Relaxed surfaces of ScAlCO (P63mc)

Miller indices refer to the conventional cell with roughly a = 3.3 Å, c = 10.0 Å. A slab's termination, or an adsorbate's site, needn't be the most stable one. Unless it was free, the lattice is the bulk crystal's, which may come from another functional.

A (10-10) slab (8 Al, 8 C, 8 O and 8 Sc atoms), relaxed in r2SCAN:
32
Lattice="3.2445 0 0 0 10.1767 0 0 0 26.1394" pbc="T T F"
O 0 9.153 7.539
Al 0 7.445 7.802
Sc 1.622 0.067 8.419
C 1.622 6.53 8.406
C 0 1.388 9.343
Sc 0 5.14 9.382
Al 1.622 2.233 10.189
O 1.622 4.048 10.23
Al 1.622 7.335 10.316
O 1.622 9.12 10.255
Sc 0 0.075 11.166
C 0 6.497 11.191
C 1.622 1.443 12.147
Sc 1.622 5.086 12.181
Al 0 2.227 13.056
O 0 4.019 13.078
Al 0 7.315 13.084
O 0 9.108 13.061
C 1.622 6.532 13.993
Sc 1.622 10.174 13.959
C 0 1.409 14.949
Sc 0 5.164 14.973
Al 1.622 2.247 15.823
O 1.622 4.032 15.884
O 1.622 9.136 15.909
Al 1.622 7.322 15.95
Sc 0 0.052 16.758
C 0 6.476 16.797
C 1.622 1.442 17.733
Sc 1.622 5.155 17.72
Al 0 2.357 18.337
O 0 4.065 18.6

A (10-10) slab (8 Al, 8 C, 8 O and 8 Sc atoms), relaxed in r2SCAN with the first 10 atoms held:
32
Lattice="3.2445 0 0 0 10.1767 0 0 0 25.2028" pbc="T T F"
Sc 0 0.041 11.196
C 0 6.534 11.196
C 1.622 1.446 12.133
Sc 1.622 5.129 12.133
Al 0 2.246 13.07
O 0 4.042 13.07
Al 0 7.335 13.07
O 0 9.131 13.07
Sc 1.622 0.041 14.006
C 1.622 6.534 14.006
O 0 9.139 7.504
Al 0 2.288 7.573
O 0 3.956 7.552
Al 0 7.409 7.75
C 1.622 6.642 8.416
Sc 1.622 10.035 8.383
Sc 0 5.028 9.14
C 0 1.385 9.33
Al 1.622 2.244 10.238
O 1.622 4.025 10.263
Al 1.622 7.315 10.298
O 1.622 9.144 10.292
Sc 0 5.151 14.841
C 0 1.416 14.922
O 1.622 4.036 15.705
Al 1.622 2.261 15.795
Al 1.622 7.28 16.006
O 1.622 9.081 16.095
Sc 0 0.196 16.909
C 0 6.234 16.896
Sc 1.622 4.937 17.499
C 1.622 1.627 17.659

A (21-30) slab (20 Al, 20 C, 20 O and 20 Sc atoms), relaxed in r2SCAN:
80
Lattice="8.5843 0 0 0 10.1767 0 0 0 25.5203" pbc="T T F"
O 0.099 9.141 7.514
Al 0.211 7.411 7.758
Sc 1.792 0.193 7.917
C 1.854 6.407 7.884
C 3.561 1.43 8.219
Sc 3.538 5.113 8.255
O 5.352 4.064 8.503
O 5.649 9.124 8.594
Al 5.154 2.349 8.684
Al 5.723 7.433 8.844
C 7.426 6.573 8.911
Sc 7.454 10.13 8.901
C 0.605 1.362 9.27
Sc 0.631 5.176 9.284
Al 2.477 7.342 9.538
O 2.442 9.136 9.526
Al 2.398 2.248 9.596
O 2.424 4.058 9.62
Sc 4.307 -0.001 9.773
C 4.316 6.534 9.872
C 6.13 1.489 10.196
Sc 6.156 5.01 10.16
Al 7.969 2.231 10.593
O 7.974 4.028 10.623
Al 7.998 7.333 10.716
O 7.972 9.134 10.665
Sc 1.254 0.042 11.002
C 1.253 6.536 11.003
C 3.052 1.448 11.368
Sc 3.062 5.123 11.397
Al 4.884 2.235 11.666
O 4.912 4.04 11.688
Al 4.93 7.322 11.711
O 4.916 9.114 11.684
Sc 6.724 0.033 12.077
C 6.749 6.527 12.081
C 8.564 1.439 12.421
Sc 8.571 5.12 12.458
Al 1.829 2.238 12.756
O 1.834 4.032 12.75
Al 1.85 7.326 12.764
O 1.845 9.12 12.77
Sc 3.692 0.032 13.062
C 3.699 6.528 13.099
C 5.514 1.438 13.439
Sc 5.539 5.121 13.444
Al 7.333 2.234 13.809
O 7.348 4.026 13.836
O 7.351 9.129 13.833
Al 7.38 7.324 13.854
Sc 0.617 0.035 14.123
C 0.627 6.536 14.152
C 2.426 1.448 14.517
Sc 2.424 5.13 14.519
Al 4.265 2.245 14.804
O 4.292 4.046 14.856
Al 4.294 7.319 14.927
O 4.289 9.117 14.897
C 6.133 6.577 15.325
Sc 6.107 10.098 15.36
C 7.948 1.446 15.648
Sc 7.956 5.087 15.748
Al 1.281 7.336 15.925
O 1.255 9.147 15.9
Al 1.202 2.254 15.982
O 1.237 4.048 15.994
Sc 3.048 0.088 16.236
C 3.074 6.451 16.251
C 4.837 1.485 16.609
Sc 4.809 5.041 16.62
Al 6.54 2.345 16.676
Al 7.109 7.437 16.836
O 6.614 4.036 16.926
O 6.911 9.152 17.018
Sc 0.141 0.025 17.266
C 0.118 6.518 17.301
C 1.825 1.318 17.637
Sc 1.886 5.282 17.604
Al 3.468 2.322 17.762
O 3.58 4.053 18.006
